Relaxed surfaces of CuAl2Ag4F12 (P-1)

Miller indices refer to the conventional cell with roughly a = 5.3 Å, b = 5.5 Å, c = 9.2 Å, alpha = 104.1°, beta = 90.0°, gamma = 118.7°. A slab's termination, or an adsorbate's site, needn't be the most stable one. Unless it was free, the lattice is the bulk crystal's, which may come from another functional.

A (001) slab with CO added as an adsorbate (8 Ag, 4 Al, 1 C, 2 Cu, 24 F and 1 O atoms), relaxed in r2SCAN+rVV10 with the first 20 atoms held:
40
Lattice="5.5404 0 0 -0.4193 9.2342 0 0 0 22.0327" pbc="T T F"
Ag 5.307 3.121 6.384
Ag 2.328 7.742 6.384
F 3.94 1.183 6.592
F 2.066 3.001 6.556
F 0.964 5.803 6.594
F 4.627 7.618 6.556
F 1.469 0.48 6.688
F 4.033 5.095 6.687
Al 2.511 1.613 7.536
Al 5.073 6.23 7.536
Ag 5.306 0.122 8.392
Ag 2.327 4.739 8.391
F 3.701 2.681 8.56
F 0.719 7.3 8.562
F 3.79 6.703 8.75
F 2.912 0.212 8.756
F 1.231 2.088 8.751
F -0.066 4.829 8.757
Cu 5.077 3.238 9.766
Cu 2.097 7.855 9.766
F 1.749 6.225 10.725
F 0.408 8.983 10.735
F 4.714 1.647 10.8
F 3.374 4.281 10.869
F 0.862 3.813 11.005
F 3.472 8.419 10.966
Ag 2.329 1.765 11.145
Ag 4.83 6.334 11.094
Al 5.112 0.228 11.975
Al 2.099 4.882 11.992
F 0.713 1.255 12.825
F 3.151 5.994 12.84
F 0.663 5.427 12.901
F 5.112 8.046 12.931
F 3.712 0.663 12.961
F 2.27 3.516 13.088
Ag 1.877 7.998 13.11
Ag -0.011 3.397 13.747
C 4.065 2.708 14.947
O 3.242 2.287 15.592

A (001) slab (8 Ag, 4 Al, 2 Cu and 24 F atoms), relaxed in r2SCAN+rVV10 with the first 20 atoms held:
38
Lattice="5.5404 0 0 -0.4193 9.2342 0 0 0 22.0327" pbc="T T F"
Ag 5.307 3.121 6.384
Ag 2.328 7.742 6.384
F 3.94 1.183 6.592
F 2.066 3.001 6.556
F 0.964 5.803 6.594
F 4.627 7.618 6.556
F 1.469 0.48 6.688
F 4.033 5.095 6.687
Al 2.511 1.613 7.536
Al 5.073 6.23 7.536
Ag 5.306 0.122 8.392
Ag 2.327 4.739 8.391
F 3.701 2.681 8.56
F 0.719 7.3 8.562
F 3.79 6.703 8.75
F 2.912 0.212 8.756
F 1.231 2.088 8.751
F -0.066 4.829 8.757
Cu 5.077 3.238 9.766
Cu 2.097 7.855 9.766
F 4.682 1.654 10.787
F 3.378 4.384 10.783
F 1.7 6.265 10.782
F 0.406 9.011 10.784
F 0.904 3.795 10.984
F 3.476 8.413 10.972
Ag 4.847 6.347 11.148
Ag 2.29 1.741 11.154
Al 5.085 0.244 11.999
Al 2.101 4.863 12.003
F 3.146 5.996 12.848
F 3.657 0.673 12.947
F 0.587 1.373 12.853
F 0.674 5.295 12.949
F 2.546 3.474 12.983
F 5.111 8.088 12.976
Ag 4.849 3.35 13.149
Ag 1.869 7.972 13.155

A (001) slab (8 Ag, 4 Al, 2 Cu and 24 F atoms), relaxed in HSE06+D4 with the first 20 atoms held:
38
Lattice="5.5404 0 0 -0.4193 9.2342 0 0 0 22.0327" pbc="T T F"
Ag 5.307 3.121 6.384
Ag 2.328 7.742 6.384
F 3.94 1.183 6.592
F 2.066 3.001 6.556
F 0.964 5.803 6.594
F 4.627 7.618 6.556
F 1.469 0.48 6.688
F 4.033 5.095 6.687
Al 2.511 1.613 7.536
Al 5.073 6.23 7.536
Ag 5.306 0.122 8.392
Ag 2.327 4.739 8.391
F 3.701 2.681 8.56
F 0.719 7.3 8.562
F 3.79 6.703 8.75
F 2.912 0.212 8.756
F 1.231 2.088 8.751
F -0.066 4.829 8.757
Cu 5.077 3.238 9.766
Cu 2.097 7.855 9.766
F 4.686 1.667 10.824
F 3.381 4.395 10.839
F 1.706 6.285 10.825
F 0.402 9.013 10.84
F 0.897 3.819 10.997
F 3.46 8.435 10.995
Ag 2.274 1.75 11.208
Ag 4.835 6.366 11.207
Al 5.069 0.251 12.034
Al 2.09 4.868 12.034
F 0.547 1.382 12.913
F 3.11 5.998 12.912
F 3.641 0.657 12.99
F 2.543 3.492 13.028
F 0.663 5.276 12.992
F 5.104 8.109 13.027
Ag 4.847 3.348 13.365
Ag 1.866 7.962 13.365

A (001) slab with CO added as an adsorbate (8 Ag, 4 Al, 1 C, 2 Cu, 24 F and 1 O atoms), relaxed in HSE06+D4 with the first 20 atoms held:
40
Lattice="5.5404 0 0 -0.4193 9.2342 0 0 0 22.0327" pbc="T T F"
Ag 5.307 3.121 6.384
Ag 2.328 7.742 6.384
F 3.94 1.183 6.592
F 2.066 3.001 6.556
F 0.964 5.803 6.594
F 4.627 7.618 6.556
F 1.469 0.48 6.688
F 4.033 5.095 6.687
Al 2.511 1.613 7.536
Al 5.073 6.23 7.536
Ag 5.306 0.122 8.392
Ag 2.327 4.739 8.391
F 3.701 2.681 8.56
F 0.719 7.3 8.562
F 3.79 6.703 8.75
F 2.912 0.212 8.756
F 1.231 2.088 8.751
F -0.066 4.829 8.757
Cu 5.077 3.238 9.766
Cu 2.097 7.855 9.766
F 4.721 1.654 10.827
F 1.746 6.252 10.781
F 0.406 8.975 10.794
F 3.366 4.299 10.929
F 0.855 3.838 11.016
F 3.449 8.44 11
Ag 2.323 1.783 11.208
Ag 4.807 6.344 11.165
Al 5.099 0.236 12.011
Al 2.075 4.89 12.035
F 0.677 1.273 12.873
F 0.635 5.408 12.949
F 3.104 5.994 12.917
F 3.705 0.669 13.006
F 5.101 8.072 12.993
F 2.263 3.529 13.133
Ag 1.873 8.002 13.304
Ag -0.023 3.394 13.858
C 4.012 2.702 15.065
O 3.19 2.287 15.703
